Relaxed point defects in Zn20Si18AsGe2N39 (P1)

Each is one defect in a periodic cell, named by the atoms that it adds and removes. Nearby atoms may have rearranged, and its site needn't be the most stable one. Unless it was free, the lattice is the bulk crystal's, which may come from another functional.

One Zn vacancy (As2Ge4N78Si36Zn39), relaxed in r2SCAN:
159
Lattice="-0.008 12.6316 -0.0052 0.4027 6.3108 -11.4295 -11.7339 -18.9482 0.0073" pbc="T T T"
Ge -10.771 -2.336 -11.331
Si -5.651 -0.76 -11.126
Zn -5.683 2.346 -11.109
Si -5.645 5.586 -11.133
Zn -5.767 8.715 -11.068
N -7.771 -3.827 -10.988
N -7.679 2.431 -11.038
N -7.349 -0.85 -10.886
N -7.352 5.486 -10.88
N -2.51 3.805 -10.708
N -2.478 10.093 -10.718
N -2.613 0.989 -10.301
Zn -1.529 5.547 -10.274
N -2.654 7.271 -10.297
Si -1.578 8.655 -10.287
Zn -1.528 11.857 -10.333
Si -1.591 15.037 -10.29
Ge -7.912 3.962 -9.986
Zn -8.124 -5.489 -9.925
Ge -8.2 -2.264 -9.929
Zn -8.153 0.777 -9.93
Ge -10.105 -8.913 -9.773
N -10.273 -5.526 -9.781
N -10.232 0.388 -9.829
N -4.841 -0.612 -9.567
N -4.875 5.707 -9.558
N -4.998 2.194 -9.15
Zn -3.91 3.956 -9.167
Zn -3.886 10.261 -9.181
Si -3.931 0.802 -9.135
Si -3.954 7.114 -9.124
N -5.007 8.518 -9.147
As -10.488 -1.204 -8.812
As -10.608 -7.013 -8.728
Zn -10.68 -3.887 -8.656
N -0.959 15.225 -8.656
Zn -10.714 -10.727 -8.557
N -0.995 8.845 -8.636
N -0.689 5.445 -8.423
N -0.683 11.797 -8.419
N -7.176 -2.499 -8.306
N -7.136 3.819 -8.294
N -7.399 -5.323 -7.992
Si -6.297 -3.926 -7.962
Zn -6.238 -0.763 -8.03
N -7.399 0.979 -7.993
Si -6.288 2.356 -7.953
Zn -6.237 5.582 -7.995
Si -1.245 3.999 -7.628
Zn -1.311 7.126 -7.577
Si -1.203 10.264 -7.64
Zn -1.323 13.52 -7.581
N -3.317 0.637 -7.498
N -3.343 6.941 -7.488
N -2.961 4.113 -7.327
N -2.919 10.445 -7.347
N -9.647 -0.643 -7.157
N -9.681 -6.868 -7.147
Zn -8.669 -8.718 -6.924
N -9.789 -4.076 -6.854
N -9.782 -10.494 -6.772
Si -8.696 -5.461 -6.814
Zn -8.585 -2.345 -6.847
Si -8.693 0.771 -6.807
Si -3.557 -0.779 -6.508
Zn -3.628 2.377 -6.466
Si -3.582 5.532 -6.494
Zn -3.627 8.696 -6.491
N -5.646 -3.785 -6.334
N -5.651 2.522 -6.33
N -5.269 -0.958 -6.198
N -5.295 5.363 -6.181
N -0.346 3.794 -6.119
N -0.307 10.1 -6.134
Zn -11.064 -13.397 -5.729
Si -11.111 -10.267 -5.669
Zn -11.087 -7.084 -5.671
Si -11.124 -3.918 -5.702
N -0.46 7.3 -5.711
N -0.454 13.624 -5.727
Si -5.919 -2.363 -5.359
Si -5.947 3.947 -5.365
Zn -5.984 -5.52 -5.335
Zn -5.977 0.779 -5.335
N -8.042 -5.678 -5.212
N -8.009 0.622 -5.202
N -7.671 -8.506 -5.084
N -7.64 -2.191 -5.036
N -2.699 -0.604 -4.984
N -2.71 5.705 -4.975
Si -1.761 0.805 -4.569
N -2.824 2.207 -4.572
Zn -1.712 3.958 -4.586
Si -1.776 7.122 -4.575
N -2.836 8.526 -4.591
Zn -1.725 10.267 -4.633
Zn -8.372 -10.254 -4.217
Si -8.307 -7.103 -4.233
Zn -8.367 -3.932 -4.2
Si -8.298 -0.78 -4.215
N -10.433 -10.088 -4.064
N -10.437 -3.77 -4.105
N -10.03 -13.57 -3.938
N -10.037 -7.273 -3.912
N -5.078 -2.524 -3.825
N -5.1 3.784 -3.832
N -5.192 -5.342 -3.454
Zn -4.096 -0.77 -3.462
Zn -4.106 5.534 -3.463
Si -4.139 -3.934 -3.426
N -5.208 0.977 -3.444
Si -4.15 2.379 -3.425
Si -10.664 -14.985 -3.123
Zn -10.762 -11.844 -3.069
Si -10.715 -8.678 -3.099
Zn -10.758 -5.51 -3.065
N -1.067 0.611 -2.971
N -1.089 6.96 -2.976
N -0.667 4.142 -2.775
N -0.707 10.436 -2.846
N -7.456 -6.934 -2.704
N -7.464 -0.601 -2.68
N -7.606 -10.424 -2.311
Zn -6.463 -8.68 -2.295
Si -6.495 -5.523 -2.294
N -7.58 -4.138 -2.331
Zn -6.474 -2.363 -2.308
Si -6.518 0.813 -2.282
Si -1.361 -0.807 -2.008
Zn -1.442 2.337 -1.964
Si -1.374 5.569 -1.985
Zn -1.435 8.705 -1.987
N -3.453 -3.756 -1.817
N -3.458 2.554 -1.824
N -3.068 -0.95 -1.678
N -3.081 5.358 -1.682
N -9.805 -2.552 -1.633
N -9.921 -8.864 -1.523
Zn -8.849 -13.423 -1.162
Zn -8.813 -7.076 -1.168
N -9.999 -5.352 -1.153
Si -8.882 -3.969 -1.159
N -10.002 -11.66 -1.148
Si -8.895 -10.282 -1.127
Zn -3.746 -5.513 -0.808
Si -3.725 -2.344 -0.827
Zn -3.763 0.811 -0.798
Si -3.721 3.956 -0.826
N -5.754 -5.687 -0.713
N -5.783 0.672 -0.696
N -5.427 -8.499 -0.519
N -5.438 -2.16 -0.528
N -0.503 11.914 -0.481
Zn -11.424 -15.017 -0.382
N -0.585 5.791 -0.447
N -0.738 2.039 -0.066
N -0.67 8.573 -0.072
Si -11.315 -18.223 -0.006
Si -11.333 -11.798 -0.023
